Relaxed structures from a DFT study of the reaction GeH2* → GeH* + H* (decomposition of an adsorbed fragment; the group's H moves to a surface Ge atom that is two bonds from its site) bridging the two atoms of one dimer (Ge and Ge) on otherwise clean Ge(001)-2×1

They can include metastable forms and reference structures, such as a clean host or a free molecule. Learned potentials proposed many of the starting structures, and made any amorphous part.

A slab (Ge113H34), relaxed in r2SCAN+rVV10 with the first 64 atoms held:
147
Lattice="16.001 0 0 0 16.001 0 0 0 25" pbc="T T F"
H 2 0.829 6
H 6 0.829 6
H 10.001 0.829 6
H 14.001 0.829 6
H 2 3.171 6
H 6 3.171 6
H 10.001 3.171 6
H 14.001 3.171 6
H 2 4.829 6
H 6 4.829 6
H 10.001 4.829 6
H 14.001 4.829 6
H 2 7.171 6
H 6 7.171 6
H 10.001 7.171 6
H 14.001 7.171 6
H 2 8.83 6
H 6 8.83 6
H 10.001 8.83 6
H 14.001 8.83 6
H 2 11.172 6
H 6 11.172 6
H 10.001 11.172 6
H 14.001 11.172 6
H 2 12.83 6
H 6 12.83 6
H 10.001 12.83 6
H 14.001 12.83 6
H 2 15.172 6
H 6 15.172 6
H 10.001 15.172 6
H 14.001 15.172 6
Ge 2 2 7
Ge 6 2 7
Ge 10.001 2 7
Ge 14.001 2 7
Ge 2 6 7
Ge 6 6 7
Ge 10.001 6 7
Ge 14.001 6 7
Ge 2 10.001 7
Ge 6 10.001 7
Ge 10.001 10.001 7
Ge 14.001 10.001 7
Ge 2 14.001 7
Ge 6 14.001 7
Ge 10.001 14.001 7
Ge 14.001 14.001 7
Ge 0 2 8.414
Ge 4 2 8.414
Ge 8.001 2 8.414
Ge 12.001 2 8.414
Ge 0 6 8.414
Ge 4 6 8.414
Ge 8.001 6 8.414
Ge 12.001 6 8.414
Ge 0 10.001 8.414
Ge 4 10.001 8.414
Ge 8.001 10.001 8.414
Ge 12.001 10.001 8.414
Ge 0 14.001 8.414
Ge 4 14.001 8.414
Ge 8.001 14.001 8.414
Ge 12.001 14.001 8.414
Ge 4.062 0 9.823
Ge 7.988 0 9.825
Ge 12.061 0 9.825
Ge 15.986 0 9.826
Ge 4.016 4 9.824
Ge 7.941 3.997 9.822
Ge 12.016 3.995 9.816
Ge 15.944 3.999 9.821
Ge 4.068 8 9.829
Ge 7.99 8.001 9.83
Ge 12.04 8 9.83
Ge 15.987 8.001 9.827
Ge 4.016 12.001 9.824
Ge 7.941 12.004 9.821
Ge 12.017 12.005 9.816
Ge 15.944 12.002 9.821
Ge 2.031 0.001 11.145
Ge 1.971 4.001 11.145
Ge 9.978 3.993 11.133
Ge 2.033 8.002 11.147
Ge 1.971 12.001 11.145
Ge 9.978 12.004 11.132
Ge 10.032 -0.001 11.152
Ge 10.02 8 11.179
Ge 6.029 0 11.327
Ge 14.027 0.001 11.333
Ge 5.973 4.003 11.328
Ge 13.973 3.992 11.318
Ge 6.036 8.001 11.343
Ge 14.017 8.001 11.321
Ge 5.973 11.999 11.328
Ge 13.973 12.011 11.318
Ge 1.998 2.001 12.535
Ge 9.994 2.002 12.532
Ge 2.001 6 12.535
Ge 9.963 5.973 12.529
Ge 2.002 10.002 12.537
Ge 9.963 10.027 12.53
Ge 1.999 14.002 12.532
Ge 9.994 13.994 12.529
Ge 5.996 2.001 12.785
Ge 13.999 2.002 12.793
Ge 6.012 5.991 12.803
Ge 14.02 5.993 12.772
Ge 6.012 10.011 12.801
Ge 14.019 10.009 12.771
Ge 5.997 14.001 12.786
Ge 13.999 14 12.795
Ge 3.912 1.874 14.128
Ge 11.906 1.859 14.129
Ge 0.086 2.127 14.13
Ge 8.08 2.129 14.126
Ge 0.091 5.867 14.133
Ge 8.107 5.862 14.127
Ge 11.911 5.995 14.076
Ge 3.918 6.13 14.129
Ge 3.919 9.875 14.129
Ge 11.911 10.011 14.077
Ge 0.09 10.13 14.132
Ge 8.107 10.139 14.127
Ge 0.088 13.869 14.129
Ge 8.084 13.872 14.124
Ge 3.911 14.13 14.127
Ge 11.906 14.147 14.128
Ge 8.988 0.002 14.905
Ge 3.014 4.004 14.917
Ge 0.986 7.998 14.917
Ge 3.014 12.001 14.916
Ge 0.987 15.999 14.915
Ge 10.951 3.939 14.961
Ge 10.954 12.067 14.962
Ge 8.661 8.001 15.19
Ge 11.218 8.003 15.27
Ge 3.377 0.002 15.739
Ge 11.376 0.002 15.745
Ge 0.623 3.995 15.746
Ge 3.377 8.002 15.74
Ge 0.623 12.002 15.745
Ge 8.564 3.991 15.755
Ge 8.562 12.01 15.756
Ge 9.88 7.998 17.296
H 9.944 6.728 18.141
H 9.941 9.263 18.149

A slab (Ge113H34), relaxed in r2SCAN+rVV10 with the first 64 atoms held:
147
Lattice="16.001 0 0 0 16.001 0 0 0 25" pbc="T T F"
H 2 0.829 6
H 6 0.829 6
H 10.001 0.829 6
H 14.001 0.829 6
H 2 3.171 6
H 6 3.171 6
H 10.001 3.171 6
H 14.001 3.171 6
H 2 4.829 6
H 6 4.829 6
H 10.001 4.829 6
H 14.001 4.829 6
H 2 7.171 6
H 6 7.171 6
H 10.001 7.171 6
H 14.001 7.171 6
H 2 8.83 6
H 6 8.83 6
H 10.001 8.83 6
H 14.001 8.83 6
H 2 11.172 6
H 6 11.172 6
H 10.001 11.172 6
H 14.001 11.172 6
H 2 12.83 6
H 6 12.83 6
H 10.001 12.83 6
H 14.001 12.83 6
H 2 15.172 6
H 6 15.172 6
H 10.001 15.172 6
H 14.001 15.172 6
Ge 2 2 7
Ge 6 2 7
Ge 10.001 2 7
Ge 14.001 2 7
Ge 2 6 7
Ge 6 6 7
Ge 10.001 6 7
Ge 14.001 6 7
Ge 2 10.001 7
Ge 6 10.001 7
Ge 10.001 10.001 7
Ge 14.001 10.001 7
Ge 2 14.001 7
Ge 6 14.001 7
Ge 10.001 14.001 7
Ge 14.001 14.001 7
Ge 0 2 8.414
Ge 4 2 8.414
Ge 8.001 2 8.414
Ge 12.001 2 8.414
Ge 0 6 8.414
Ge 4 6 8.414
Ge 8.001 6 8.414
Ge 12.001 6 8.414
Ge 0 10.001 8.414
Ge 4 10.001 8.414
Ge 8.001 10.001 8.414
Ge 12.001 10.001 8.414
Ge 0 14.001 8.414
Ge 4 14.001 8.414
Ge 8.001 14.001 8.414
Ge 12.001 14.001 8.414
Ge 4.016 0 9.826
Ge 7.939 0 9.824
Ge 12.013 -0.001 9.825
Ge 15.939 0 9.823
Ge 4.059 3.999 9.82
Ge 7.986 3.996 9.816
Ge 12.062 3.997 9.821
Ge 15.986 4 9.824
Ge 4.015 8 9.827
Ge 7.961 8.001 9.83
Ge 12.012 8 9.831
Ge 15.933 8.001 9.829
Ge 4.058 12.002 9.82
Ge 7.986 12.006 9.817
Ge 12.062 12.003 9.821
Ge 15.987 12.002 9.824
Ge 1.969 0.001 11.144
Ge 2.031 4.002 11.144
Ge 10.025 3.997 11.133
Ge 1.968 8.001 11.146
Ge 2.031 12.002 11.145
Ge 10.025 12.006 11.134
Ge 9.968 -0.001 11.15
Ge 9.98 8 11.178
Ge 5.975 -0.001 11.333
Ge 13.972 0 11.328
Ge 6.03 3.99 11.317
Ge 14.03 4.002 11.327
Ge 5.985 8 11.321
Ge 13.967 8 11.342
Ge 6.029 12.009 11.317
Ge 14.03 11.997 11.327
Ge 2.002 2.002 12.532
Ge 10.01 2.004 12.527
Ge 2 6.001 12.537
Ge 10.042 5.974 12.531
Ge 2.001 10.003 12.534
Ge 10.041 10.026 12.53
Ge 2.003 14.003 12.535
Ge 10.009 13.998 12.532
Ge 6.003 2.001 12.794
Ge 14.008 2 12.786
Ge 5.984 5.992 12.771
Ge 13.993 5.99 12.801
Ge 5.983 10.007 12.772
Ge 13.993 10.01 12.802
Ge 6.004 13.999 12.793
Ge 14.008 13.999 12.785
Ge 0.091 1.87 14.128
Ge 8.097 1.853 14.125
Ge 3.914 2.129 14.128
Ge 11.922 2.127 14.123
Ge 3.913 5.867 14.133
Ge 11.9 5.863 14.127
Ge 8.091 5.992 14.078
Ge 0.084 6.128 14.129
Ge 0.086 9.869 14.128
Ge 8.092 10.01 14.076
Ge 3.911 10.131 14.131
Ge 11.899 10.139 14.127
Ge 3.917 13.869 14.13
Ge 11.924 13.874 14.127
Ge 0.089 14.127 14.129
Ge 8.095 14.147 14.129
Ge 11.016 0 14.907
Ge 0.987 4 14.918
Ge 3.016 7.998 14.917
Ge 0.988 11.997 14.916
Ge 3.015 15.998 14.914
Ge 9.053 3.933 14.956
Ge 9.051 12.068 14.959
Ge 11.355 8.001 15.195
Ge 8.799 8.001 15.262
Ge 8.629 0.001 15.745
Ge 3.38 3.995 15.746
Ge 0.624 7.998 15.742
Ge 3.38 12.001 15.746
Ge 0.625 15.999 15.741
Ge 11.44 3.99 15.757
Ge 11.439 12.01 15.757
Ge 10.126 8.001 17.297
H 10.066 6.732 18.145
H 10.065 9.263 18.155

A slab (Ge113H34), relaxed in r2SCAN+rVV10 with the first 64 atoms held:
147
Lattice="16.001 0 0 0 16.001 0 0 0 25" pbc="T T F"
H 2 0.829 6
H 6 0.829 6
H 10.001 0.829 6
H 14.001 0.829 6
H 2 3.171 6
H 6 3.171 6
H 10.001 3.171 6
H 14.001 3.171 6
H 2 4.829 6
H 6 4.829 6
H 10.001 4.829 6
H 14.001 4.829 6
H 2 7.171 6
H 6 7.171 6
H 10.001 7.171 6
H 14.001 7.171 6
H 2 8.83 6
H 6 8.83 6
H 10.001 8.83 6
H 14.001 8.83 6
H 2 11.172 6
H 6 11.172 6
H 10.001 11.172 6
H 14.001 11.172 6
H 2 12.83 6
H 6 12.83 6
H 10.001 12.83 6
H 14.001 12.83 6
H 2 15.172 6
H 6 15.172 6
H 10.001 15.172 6
H 14.001 15.172 6
Ge 2 2 7
Ge 6 2 7
Ge 10.001 2 7
Ge 14.001 2 7
Ge 2 6 7
Ge 6 6 7
Ge 10.001 6 7
Ge 14.001 6 7
Ge 2 10.001 7
Ge 6 10.001 7
Ge 10.001 10.001 7
Ge 14.001 10.001 7
Ge 2 14.001 7
Ge 6 14.001 7
Ge 10.001 14.001 7
Ge 14.001 14.001 7
Ge 0 2 8.414
Ge 4 2 8.414
Ge 8.001 2 8.414
Ge 12.001 2 8.414
Ge 0 6 8.414
Ge 4 6 8.414
Ge 8.001 6 8.414
Ge 12.001 6 8.414
Ge 0 10.001 8.414
Ge 4 10.001 8.414
Ge 8.001 10.001 8.414
Ge 12.001 10.001 8.414
Ge 0 14.001 8.414
Ge 4 14.001 8.414
Ge 8.001 14.001 8.414
Ge 12.001 14.001 8.414
Ge 4.019 0.001 9.83
Ge 7.942 0.001 9.83
Ge 15.936 0.002 9.824
Ge 4.059 3.996 9.818
Ge 7.989 4.002 9.832
Ge 12.054 4.004 9.831
Ge 15.989 3.998 9.821
Ge 4.012 7.999 9.82
Ge 7.949 8.001 9.823
Ge 12.024 8.002 9.82
Ge 15.942 8.001 9.819
Ge 4.05 12.006 9.811
Ge 7.987 11.993 9.832
Ge 12.052 11.993 9.835
Ge 15.99 12.006 9.815
Ge 12.013 15.998 9.827
Ge 1.967 0.004 11.142
Ge 2.033 3.999 11.142
Ge 1.97 7.999 11.143
Ge 9.987 7.98 11.144
Ge 2.027 12.007 11.142
Ge 9.974 0.002 11.152
Ge 10.027 3.975 11.173
Ge 10.023 11.99 11.185
Ge 5.976 0.017 11.34
Ge 13.969 0.013 11.329
Ge 6.02 3.98 11.318
Ge 14.034 3.991 11.316
Ge 5.975 7.994 11.313
Ge 13.978 8.002 11.324
Ge 6.012 12.028 11.305
Ge 14.037 12.025 11.313
Ge 1.997 2.002 12.536
Ge 1.996 6 12.533
Ge 10.003 6.012 12.544
Ge 1.998 10.004 12.522
Ge 1.998 14.005 12.533
Ge 9.97 1.979 12.561
Ge 10.025 9.937 12.574
Ge 10.002 14.001 12.552
Ge 5.945 10.02 12.727
Ge 6.028 2.005 12.821
Ge 13.975 2.007 12.799
Ge 5.978 5.987 12.756
Ge 13.998 5.988 12.762
Ge 14.031 10.027 12.753
Ge 5.996 14.011 12.79
Ge 14 14.015 12.785
Ge 0.073 1.874 14.121
Ge 3.918 2.137 14.125
Ge 11.893 2.173 14.149
Ge 11.92 5.837 14.093
Ge 3.913 5.863 14.125
Ge 8.069 5.907 14.059
Ge 0.075 6.125 14.114
Ge 0.092 9.881 14.114
Ge 8.009 10.018 14.067
Ge 3.901 10.139 14.121
Ge 11.971 10.153 14.107
Ge 3.909 13.882 14.127
Ge 11.918 13.912 14.131
Ge 0.082 14.14 14.126
Ge 8.074 14.18 14.143
Ge 8.123 1.948 14.154
Ge 3.01 0.013 14.913
Ge 10.997 0.04 14.909
Ge 0.977 4 14.911
Ge 3.015 7.997 14.899
Ge 0.985 12.012 14.909
Ge 9.03 12.078 14.919
Ge 11.51 7.989 15.132
Ge 8.572 7.966 15.256
Ge 8.827 3.972 15.365
Ge 0.618 0.008 15.738
Ge 8.615 0.046 15.736
Ge 3.369 3.999 15.743
Ge 0.618 8.001 15.723
Ge 3.377 12.01 15.74
Ge 11.407 12.015 15.716
Ge 11.372 4.036 15.776
H 8.103 4.039 16.727
Ge 10.092 8.146 17.117
H 10.036 9.725 17.095

A slab (Ge113H34), relaxed in r2SCAN+rVV10 with the first 64 atoms held:
147
Lattice="16.001 0 0 0 16.001 0 0 0 25" pbc="T T F"
H 2 0.829 6
H 6 0.829 6
H 10.001 0.829 6
H 14.001 0.829 6
H 2 3.171 6
H 6 3.171 6
H 10.001 3.171 6
H 14.001 3.171 6
H 2 4.829 6
H 6 4.829 6
H 10.001 4.829 6
H 14.001 4.829 6
H 2 7.171 6
H 6 7.171 6
H 10.001 7.171 6
H 14.001 7.171 6
H 2 8.83 6
H 6 8.83 6
H 10.001 8.83 6
H 14.001 8.83 6
H 2 11.172 6
H 6 11.172 6
H 10.001 11.172 6
H 14.001 11.172 6
H 2 12.83 6
H 6 12.83 6
H 10.001 12.83 6
H 14.001 12.83 6
H 2 15.172 6
H 6 15.172 6
H 10.001 15.172 6
H 14.001 15.172 6
Ge 2 2 7
Ge 6 2 7
Ge 10.001 2 7
Ge 14.001 2 7
Ge 2 6 7
Ge 6 6 7
Ge 10.001 6 7
Ge 14.001 6 7
Ge 2 10.001 7
Ge 6 10.001 7
Ge 10.001 10.001 7
Ge 14.001 10.001 7
Ge 2 14.001 7
Ge 6 14.001 7
Ge 10.001 14.001 7
Ge 14.001 14.001 7
Ge 0 2 8.414
Ge 4 2 8.414
Ge 8.001 2 8.414
Ge 12.001 2 8.414
Ge 0 6 8.414
Ge 4 6 8.414
Ge 8.001 6 8.414
Ge 12.001 6 8.414
Ge 0 10.001 8.414
Ge 4 10.001 8.414
Ge 8.001 10.001 8.414
Ge 12.001 10.001 8.414
Ge 0 14.001 8.414
Ge 4 14.001 8.414
Ge 8.001 14.001 8.414
Ge 12.001 14.001 8.414
Ge 4.024 0.002 9.832
Ge 7.941 0 9.831
Ge 15.942 0 9.82
Ge 4.061 3.996 9.817
Ge 7.982 4.004 9.831
Ge 12.047 4.006 9.829
Ge 15.992 3.998 9.821
Ge 4.015 7.999 9.821
Ge 7.948 8.001 9.824
Ge 12.022 8.002 9.821
Ge 15.944 8.001 9.818
Ge 4.048 12.006 9.81
Ge 7.986 11.994 9.832
Ge 12.051 11.993 9.836
Ge 15.988 12.005 9.817
Ge 12.01 15.999 9.827
Ge 1.97 0.003 11.141
Ge 2.035 3.998 11.144
Ge 1.971 7.999 11.141
Ge 9.983 7.985 11.147
Ge 2.026 12.006 11.142
Ge 9.971 0.009 11.157
Ge 10.02 3.983 11.169
Ge 10.022 11.994 11.186
Ge 5.981 0.024 11.348
Ge 13.974 0.002 11.32
Ge 6.016 3.977 11.324
Ge 14.029 3.991 11.309
Ge 5.977 7.988 11.317
Ge 13.979 8.005 11.321
Ge 6.009 12.03 11.302
Ge 14.033 12.019 11.318
Ge 2.004 1.999 12.537
Ge 2.001 6.001 12.532
Ge 9.994 6.019 12.547
Ge 1.996 10.003 12.522
Ge 1.998 14.005 12.532
Ge 9.95 1.994 12.556
Ge 10.02 9.944 12.574
Ge 9.995 14.006 12.556
Ge 5.942 10.022 12.721
Ge 6.057 2.007 12.838
Ge 14.001 1.999 12.778
Ge 5.997 5.983 12.763
Ge 14.021 5.987 12.754
Ge 14.024 10.022 12.763
Ge 5.994 14.011 12.789
Ge 13.999 14.012 12.788
Ge 0.083 1.87 14.125
Ge 3.931 2.136 14.12
Ge 11.905 2.06 14.097
Ge 8.073 5.806 14.09
Ge 3.923 5.862 14.119
Ge 11.932 5.91 14.065
Ge 0.086 6.123 14.12
Ge 0.091 9.876 14.116
Ge 7.999 10.015 14.067
Ge 3.9 10.138 14.118
Ge 11.958 10.129 14.112
Ge 3.908 13.882 14.126
Ge 11.917 13.882 14.138
Ge 0.084 14.137 14.126
Ge 8.068 14.173 14.149
Ge 8.144 2.047 14.198
Ge 3.016 0.016 14.912
Ge 0.987 3.996 14.912
Ge 3.022 7.994 14.897
Ge 0.985 12.007 14.908
Ge 9.025 12.069 14.923
Ge 10.955 15.982 14.932
Ge 8.54 7.926 15.197
Ge 11.492 8.001 15.209
Ge 11.109 4.001 15.388
Ge 0.623 0.003 15.741
Ge 8.581 0.066 15.72
Ge 3.378 3.998 15.738
Ge 0.626 8.001 15.727
Ge 3.376 12.008 15.738
Ge 11.403 11.991 15.723
Ge 8.567 3.991 15.756
H 11.891 4.015 16.719
Ge 10.003 8.135 17.121
H 9.983 9.716 17.087

A slab (Ge113H36), relaxed in r2SCAN+rVV10 with the first 64 atoms held:
149
Lattice="16.001 0 0 0 16.001 0 0 0 25" pbc="T T F"
H 2 0.829 6
H 6 0.829 6
H 10.001 0.829 6
H 14.001 0.829 6
H 2 3.171 6
H 6 3.171 6
H 10.001 3.171 6
H 14.001 3.171 6
H 2 4.829 6
H 6 4.829 6
H 10.001 4.829 6
H 14.001 4.829 6
H 2 7.171 6
H 6 7.171 6
H 10.001 7.171 6
H 14.001 7.171 6
H 2 8.83 6
H 6 8.83 6
H 10.001 8.83 6
H 14.001 8.83 6
H 2 11.172 6
H 6 11.172 6
H 10.001 11.172 6
H 14.001 11.172 6
H 2 12.83 6
H 6 12.83 6
H 10.001 12.83 6
H 14.001 12.83 6
H 2 15.172 6
H 6 15.172 6
H 10.001 15.172 6
H 14.001 15.172 6
Ge 2 2 7
Ge 6 2 7
Ge 10.001 2 7
Ge 14.001 2 7
Ge 2 6 7
Ge 6 6 7
Ge 10.001 6 7
Ge 14.001 6 7
Ge 2 10.001 7
Ge 6 10.001 7
Ge 10.001 10.001 7
Ge 14.001 10.001 7
Ge 2 14.001 7
Ge 6 14.001 7
Ge 10.001 14.001 7
Ge 14.001 14.001 7
Ge 0 2 8.414
Ge 4 2 8.414
Ge 8.001 2 8.414
Ge 12.001 2 8.414
Ge 0 6 8.414
Ge 4 6 8.414
Ge 8.001 6 8.414
Ge 12.001 6 8.414
Ge 0 10.001 8.414
Ge 4 10.001 8.414
Ge 8.001 10.001 8.414
Ge 12.001 10.001 8.414
Ge 0 14.001 8.414
Ge 4 14.001 8.414
Ge 8.001 14.001 8.414
Ge 12.001 14.001 8.414
Ge 4.02 0 9.828
Ge 7.943 -0.001 9.825
Ge 15.944 -0.001 9.821
Ge 4.06 3.998 9.821
Ge 7.979 3.997 9.815
Ge 12.049 3.998 9.819
Ge 15.987 4 9.824
Ge 4.019 8 9.829
Ge 7.962 8.001 9.831
Ge 12.012 8.003 9.827
Ge 15.938 8.002 9.827
Ge 4.057 12.003 9.819
Ge 7.986 12.006 9.818
Ge 12.058 12.003 9.823
Ge 15.984 12.001 9.826
Ge 12.015 15.997 9.821
Ge 1.972 -0.001 11.144
Ge 9.977 0.003 11.147
Ge 2.031 4 11.146
Ge 10.016 3.997 11.134
Ge 1.97 8 11.146
Ge 2.03 11.999 11.145
Ge 10.023 12.005 11.14
Ge 9.986 8 11.173
Ge 5.979 0.007 11.336
Ge 6.026 3.99 11.323
Ge 14.02 4.002 11.317
Ge 5.988 7.995 11.326
Ge 13.97 8.007 11.334
Ge 6.026 12.009 11.316
Ge 14.025 11.996 11.332
Ge 13.974 15.994 11.32
Ge 2.001 1.999 12.534
Ge 9.966 1.998 12.508
Ge 2.001 6 12.538
Ge 10.002 5.984 12.517
Ge 2 10 12.536
Ge 10.036 10.022 12.531
Ge 2 14 12.533
Ge 10.002 14.002 12.536
Ge 6.018 2.001 12.806
Ge 14.017 1.998 12.77
Ge 5.994 5.991 12.781
Ge 14.008 5.993 12.783
Ge 5.982 10.01 12.769
Ge 13.99 10.006 12.808
Ge 5.998 14.001 12.79
Ge 14.005 14 12.789
Ge 0.089 1.869 14.132
Ge 8.127 1.903 14.118
Ge 11.903 2.016 14.059
Ge 3.919 2.133 14.126
Ge 3.917 5.869 14.13
Ge 8.11 5.959 14.064
Ge 11.891 5.965 14.069
Ge 0.086 6.13 14.134
Ge 0.085 9.868 14.131
Ge 8.085 10.012 14.077
Ge 3.912 10.133 14.131
Ge 11.89 10.137 14.13
Ge 3.913 13.874 14.129
Ge 11.92 13.857 14.135
Ge 0.089 14.127 14.13
Ge 8.084 14.151 14.134
Ge 3.016 0.005 14.914
Ge 0.986 4 14.918
Ge 3.02 8 14.916
Ge 0.988 11.996 14.917
Ge 10.954 15.948 14.93
Ge 9.044 12.071 14.959
Ge 11.308 8.028 15.228
Ge 8.717 3.954 15.327
Ge 11.21 3.985 15.345
Ge 8.753 7.988 15.256
Ge 8.574 0.026 15.739
Ge 3.378 3.998 15.743
Ge 0.629 8.001 15.747
Ge 3.379 12.005 15.745
Ge 0.624 15.997 15.744
Ge 11.432 11.999 15.763
H 8.215 3.993 16.781
H 11.775 3.961 16.774
Ge 10.05 7.972 17.309
H 10.021 6.678 18.121
H 10.014 9.208 18.205

A slab (Ge113H34), relaxed in r2SCAN+rVV10 with the first 64 atoms held:
147
Lattice="16.001 0 0 0 16.001 0 0 0 25" pbc="T T F"
H 2 0.829 6
H 6 0.829 6
H 10.001 0.829 6
H 14.001 0.829 6
H 2 3.171 6
H 6 3.171 6
H 10.001 3.171 6
H 14.001 3.171 6
H 2 4.829 6
H 6 4.829 6
H 10.001 4.829 6
H 14.001 4.829 6
H 2 7.171 6
H 6 7.171 6
H 10.001 7.171 6
H 14.001 7.171 6
H 2 8.83 6
H 6 8.83 6
H 10.001 8.83 6
H 14.001 8.83 6
H 2 11.172 6
H 6 11.172 6
H 10.001 11.172 6
H 14.001 11.172 6
H 2 12.83 6
H 6 12.83 6
H 10.001 12.83 6
H 14.001 12.83 6
H 2 15.172 6
H 6 15.172 6
H 10.001 15.172 6
H 14.001 15.172 6
Ge 2 2 7
Ge 6 2 7
Ge 10.001 2 7
Ge 14.001 2 7
Ge 2 6 7
Ge 6 6 7
Ge 10.001 6 7
Ge 14.001 6 7
Ge 2 10.001 7
Ge 6 10.001 7
Ge 10.001 10.001 7
Ge 14.001 10.001 7
Ge 2 14.001 7
Ge 6 14.001 7
Ge 10.001 14.001 7
Ge 14.001 14.001 7
Ge 0 2 8.414
Ge 4 2 8.414
Ge 8.001 2 8.414
Ge 12.001 2 8.414
Ge 0 6 8.414
Ge 4 6 8.414
Ge 8.001 6 8.414
Ge 12.001 6 8.414
Ge 0 10.001 8.414
Ge 4 10.001 8.414
Ge 8.001 10.001 8.414
Ge 12.001 10.001 8.414
Ge 0 14.001 8.414
Ge 4 14.001 8.414
Ge 8.001 14.001 8.414
Ge 12.001 14.001 8.414
Ge 4.018 0 9.827
Ge 7.943 0 9.827
Ge 15.942 -0.001 9.821
Ge 4.059 3.998 9.821
Ge 7.982 4 9.824
Ge 12.048 4.001 9.825
Ge 15.988 3.999 9.823
Ge 4.015 8 9.824
Ge 7.955 8 9.829
Ge 12.018 8.001 9.825
Ge 15.942 8.002 9.821
Ge 4.056 12.003 9.818
Ge 7.987 12.001 9.825
Ge 12.055 11.999 9.829
Ge 15.986 12.003 9.823
Ge 12.015 15.999 9.823
Ge 1.97 0 11.143
Ge 2.03 4 11.145
Ge 1.97 8.001 11.145
Ge 2.029 12.003 11.144
Ge 9.978 15.997 11.148
Ge 10.019 3.995 11.154
Ge 9.988 7.997 11.164
Ge 10.023 11.992 11.16
Ge 5.975 0.004 11.335
Ge 6.022 3.987 11.324
Ge 14.023 4 11.315
Ge 5.978 7.998 11.319
Ge 13.976 8.013 11.325
Ge 6.022 12.013 11.315
Ge 14.029 12.007 11.325
Ge 13.974 15.997 11.322
Ge 1.998 2 12.534
Ge 9.952 1.995 12.526
Ge 1.997 6.001 12.535
Ge 9.983 5.999 12.541
Ge 1.999 10.002 12.531
Ge 2 14.002 12.534
Ge 10.001 13.997 12.543
Ge 10.034 9.984 12.559
Ge 6.01 1.996 12.806
Ge 14.013 2 12.773
Ge 5.983 5.996 12.771
Ge 14.012 5.998 12.766
Ge 5.976 10.01 12.758
Ge 13.998 10.016 12.789
Ge 5.998 14.001 12.791
Ge 14.002 14.004 12.79
Ge 0.086 1.868 14.13
Ge 8.107 1.899 14.128
Ge 11.909 2.044 14.079
Ge 3.913 2.131 14.126
Ge 3.911 5.869 14.128
Ge 8.076 5.99 14.081
Ge 11.917 6.001 14.072
Ge 0.082 6.131 14.126
Ge 0.084 9.875 14.12
Ge 8.059 9.975 14.087
Ge 3.91 10.135 14.127
Ge 11.92 10.118 14.132
Ge 3.912 13.874 14.129
Ge 11.92 13.858 14.136
Ge 0.086 14.131 14.128
Ge 8.082 14.143 14.138
Ge 3.012 0.004 14.916
Ge 0.98 4.001 14.914
Ge 3.015 8.001 14.91
Ge 0.986 12.001 14.913
Ge 9.034 12.044 14.942
Ge 10.967 15.961 14.922
Ge 8.69 3.967 15.313
Ge 11.432 8.031 15.315
Ge 11.208 4.023 15.367
Ge 8.621 7.981 15.39
Ge 8.586 0.019 15.741
Ge 3.372 3.999 15.742
Ge 0.619 8.005 15.737
Ge 3.377 12.004 15.744
Ge 0.62 15.999 15.745
Ge 11.413 11.987 15.751
H 8.181 4.005 16.764
Ge 10.068 7.943 17.378
H 10.043 9.53 17.4
